Tetragonal La2RhIn4Ge2 from first principles

This crystal was built from La2RhAl4Ge2 (I4/mmm; itself a constructed crystal) by replacing Al by In.

Method
We optimised the atoms and lattice with plane-wave r2SCAN in our DFT code, keeping the symmetry. We then ran the hybrid HSE06 (our DFT code) on the result. For comparison we relaxed it with PBEsol (our DFT code).

Computing times, on virtual CPUs of a shared AMD EPYC server
Method | k-points | One run
r2SCAN (our DFT code) | 8×8×8 | 98 s on 1 CPU
r2SCAN (VASP) | 8×8×8 | not given
PBEsol (our DFT code) | 8×8×8 | 63 s on 1 CPU
r2SCAN+D3(BJ)+SOC (our DFT code) | 8×8×8 | 96 s on 2 CPUs
HSE06 (our DFT code) | 8×8×8 | 2.8 min on 16 CPUs
One run is the wall time to compute the 9-atom cell from scratch, at fixed geometry with those k-points, plus any analysis of its bands, orbitals and charges, which differs between methods.

HSE06 tends to make a metal's bands too wide and its moments too large, so a GGA is often nearer to measurement. The density of states is a broadened average over interpolated bands, and can be 20% or more from the value at the Fermi level itself.

Structure
The crystal is tetragonal (I4/mmm). Its primitive cell in JSON:
{"lattice_angstrom": [[0.0, -4.5266, 0.0], [-4.5266, 0.0, 0.0], [2.2633, -2.2633, -10.7025]], "species": ["In", "In", "In", "In", "Ge", "Ge", "Rh", "La", "La"], "fractional": [[0.5702, 0.9298, 0.8597], [0.4298, 0.0702, 0.1403], [0.0702, 0.4298, 0.8597], [0.9298, 0.5702, 0.1403], [0.3305, 0.6695, 0.3389], [0.6695, 0.3305, 0.6611], [0.0, 0.0, 0.0], [0.1848, 0.8152, 0.6304], [0.8152, 0.1848, 0.3696]]}

Properties
Property | r2SCAN | HSE06 | PBEsol
Formation energy (eV/atom) | −0.673 | n/a | −0.599
Volume per atom (Å³) | 24.37 | n/a | 23.61
Bulk modulus (GPa) | n/a | n/a | 77
Density of states at E_F (states/eV per atom) | 0.41 | 0.33 | 0.43

It has no band gap in r2SCAN. It has none in HSE06 either.

Stability
At 0 K, PBEsol finds no imaginary vibration at the zone centre, though the machine-learned potential MACE-MPA-0 finds a vibration that is very soft or unstable.